Relaxed structures: I41/a CaZnF4(001) on Pmc21 AlGaN2(100) [wurtzite (11-20)]

1 cell of CaZnF4(001) on 1 of AlGaN2(100), with [010] along [001]; the film is strained by +3.7% and −2.9% in the plane and +0.1% along its normal. The learned potential PET-MAD placed the film on the substrate, for up to three pairs of terminations. DFT then relaxed up to 6 Å on each side of the interface, with the rest of the substrate held and the rest of the film rigid, and the same atoms of each slab alone.

The interface (12 Al, 7 Ca, 28 F, 12 Ga, 24 N and 7 Zn atoms), relaxed in r2SCAN+rVV10:
90
Lattice="5.0877 0 0 0 5.4351 0 0 0 50.4" pbc="T T F"
N 0.616 0.947 6.878
N 3.158 4.485 6.878
Ga 2.424 0.736 7.058
Ga 4.968 4.695 7.058
Al 0.004 1.836 8.386
N 3.204 1.845 8.411
N 0.656 3.588 8.412
Al 2.545 3.597 8.385
Ga 2.541 0.906 10.011
N 0.579 0.953 9.988
N 3.122 4.481 9.987
Ga 5.083 4.528 10.012
N 3.194 1.85 11.561
Al 5.086 1.818 11.562
N 0.649 3.585 11.561
Al 2.541 3.617 11.562
N 0.58 0.944 13.13
Ga 2.542 0.915 13.13
N 3.124 4.491 13.13
Ga 5.086 4.52 13.13
Al 0 1.816 14.701
N 3.199 1.854 14.701
N 0.655 3.581 14.701
Al 2.544 3.619 14.701
N 0.58 0.944 16.272
Ga 2.542 0.915 16.272
N 3.124 4.491 16.272
Ga 5.086 4.52 16.272
Al 0 1.816 17.843
N 3.199 1.854 17.843
N 0.655 3.581 17.843
Al 2.544 3.619 17.843
N 0.586 0.937 19.402
Ga 2.544 0.916 19.419
Ga 0.001 4.518 19.413
N 3.13 4.496 19.41
Al 0.006 1.812 20.961
N 3.199 1.848 21.008
N 0.654 3.58 20.977
Al 2.545 3.62 20.973
N 0.59 0.917 22.512
N 3.137 4.5 22.541
Ga 2.544 0.908 22.594
Ga 0.011 4.499 22.583
Al 5.079 1.858 23.997
Al 2.498 3.584 24.028
N 0.669 3.544 24.115
N 3.229 1.87 24.185
F 0.66 0.881 25.315
F 3.006 4.477 25.468
Zn 2.669 1.361 25.987
Ca 0.168 4.338 26.323
F 1.532 2.571 27.094
F 3.962 0.685 27.273
F 1.461 5.335 27.901
F 4.119 3.381 27.981
Ca 0.262 1.657 28.876
Zn 2.801 4.402 28.949
F 3.754 0.322 29.93
F 1.872 2.988 29.88
F 1.194 0.345 30.627
F 4.434 2.969 30.627
Ca 2.813 1.658 31.643
Zn 0.269 4.377 31.577
F 1.583 3.413 32.609
F 4.037 5.336 32.605
F 1.583 0.694 33.371
F 4.037 2.619 33.375
Ca 2.812 4.375 34.339
Zn 0.269 1.658 34.402
F 4.437 0.25 35.352
F 1.196 3.059 35.356
F 1.89 0.251 36.091
F 3.738 3.063 36.091
Zn 2.813 1.659 37.041
Ca 0.269 4.375 37.107
F 4.127 0.695 38.073
F 1.494 2.618 38.07
F 4.153 3.419 38.874
F 1.471 5.33 38.877
Ca 0.268 1.658 39.826
Zn 2.813 4.377 39.879
F 3.709 0.388 40.766
F 1.931 2.915 40.758
F 1.2 0.329 41.67
F 4.44 2.983 41.675
Ca 2.813 1.661 42.521
Zn 0.268 4.381 42.691
F 4.094 0.101 43.507
F 1.547 3.238 43.502

The strained slab of I41/a CaZnF4(001) alone (7 Ca, 28 F and 7 Zn atoms), relaxed in r2SCAN+rVV10:
42
Lattice="5.0877 0 0 0 5.4351 0 0 0 32" pbc="T T F"
F 1.725 0.306 6.848
F 3.88 3.008 6.85
Zn 2.801 1.657 7.616
Ca 0.258 4.375 7.873
F 4.126 0.692 8.672
F 1.48 2.625 8.674
F 4.148 3.444 9.618
F 1.458 5.308 9.618
Ca 0.257 1.656 10.469
Zn 2.8 4.375 10.623
F 3.735 0.367 11.511
F 1.873 2.939 11.511
F 1.184 0.34 12.272
F 4.424 2.964 12.272
Zn 0.259 4.371 13.222
Ca 2.803 1.653 13.288
F 1.573 3.407 14.254
F 4.027 5.331 14.251
F 1.573 0.689 15.016
F 4.027 2.614 15.02
Zn 0.259 1.653 16.047
Ca 2.802 4.37 15.984
F 4.428 0.245 16.997
F 1.186 3.054 17.001
F 1.881 0.246 17.736
F 3.728 3.057 17.736
Zn 2.803 1.654 18.686
Ca 0.26 4.37 18.752
F 4.117 0.69 19.718
F 1.484 2.613 19.715
F 4.143 3.414 20.519
F 1.461 5.325 20.522
Ca 0.258 1.653 21.471
Zn 2.803 4.372 21.524
F 3.699 0.383 22.411
F 1.921 2.91 22.402
F 1.19 0.324 23.315
F 4.43 2.978 23.32
Ca 2.803 1.656 24.166
Zn 0.259 4.375 24.336
F 1.537 3.233 25.147
F 4.084 0.096 25.151

The interface (12 Al, 7 Ca, 28 F, 12 Ga, 24 N and 7 Zn atoms), relaxed in r2SCAN+rVV10:
90
Lattice="5.0877 0 0 0 5.4351 0 0 0 50.4" pbc="T T F"
N 3.234 1.844 6.834
N 0.689 3.591 6.834
Al 4.994 1.993 7.046
Al 2.449 3.441 7.049
N 0.597 0.937 8.402
Ga 2.554 0.9 8.35
Ga 0.01 4.534 8.352
N 3.14 4.497 8.404
Al 0.003 1.819 9.993
N 3.195 1.841 9.968
N 0.65 3.593 9.968
Al 2.546 3.615 9.994
N 0.588 0.94 11.546
Ga 2.547 0.913 11.542
Ga 0.003 4.521 11.542
N 3.132 4.494 11.546
Al 0 1.816 13.111
N 3.199 1.854 13.111
N 0.655 3.581 13.111
Al 2.544 3.619 13.111
N 0.58 0.944 14.682
Ga 2.542 0.915 14.682
N 3.124 4.491 14.682
Ga 5.086 4.52 14.682
Al 0 1.816 16.252
N 3.199 1.854 16.252
N 0.655 3.581 16.252
Al 2.544 3.619 16.252
N 0.58 0.944 17.823
Ga 2.542 0.915 17.823
N 3.124 4.491 17.823
Ga 5.086 4.52 17.823
Al 5.086 1.815 19.393
N 3.194 1.851 19.393
N 0.652 3.582 19.385
Al 2.543 3.62 19.402
Ga 5.083 4.517 20.946
N 0.576 0.938 20.954
Ga 2.533 0.915 20.957
N 3.122 4.491 20.986
N 3.196 1.856 22.533
N 0.651 3.56 22.504
Al 5.084 1.801 22.554
Al 2.534 3.609 22.575
Ga 2.46 0.859 23.992
Ga 5.033 4.58 23.958
N 0.583 0.897 24.066
N 3.142 4.509 24.141
F 0.689 3.547 25.374
F 2.993 1.777 25.565
Zn 2.63 4.013 25.998
Ca 0.152 1.609 26.369
F 1.524 5.285 27.091
F 3.966 3.449 27.282
F 1.452 2.614 27.942
F 4.122 0.689 28.043
Ca 0.254 4.379 28.909
Zn 2.784 1.689 29.006
F 1.863 0.262 29.911
F 3.744 3.053 29.959
F 4.428 0.25 30.668
F 1.188 3.062 30.668
Zn 0.262 1.658 31.617
Ca 2.807 4.374 31.683
F 1.577 0.694 32.65
F 4.031 2.617 32.646
F 1.576 3.41 33.412
F 4.03 5.336 33.416
Ca 2.805 1.657 34.379
Zn 0.262 4.375 34.443
F 1.189 0.341 35.396
F 4.431 2.967 35.393
F 3.731 0.344 36.132
F 1.884 2.968 36.132
Ca 0.263 1.657 37.148
Zn 2.806 4.376 37.081
F 4.12 3.412 38.114
F 1.487 5.335 38.11
F 4.146 0.7 38.915
F 1.464 2.612 38.917
Zn 2.806 1.658 39.919
Ca 0.261 4.375 39.866
F 1.924 0.196 40.798
F 3.703 3.105 40.806
F 4.433 0.265 41.716
F 1.193 3.046 41.711
Ca 2.806 4.377 42.562
Zn 0.262 1.662 42.732
F 1.54 0.52 43.542
F 4.087 2.817 43.547
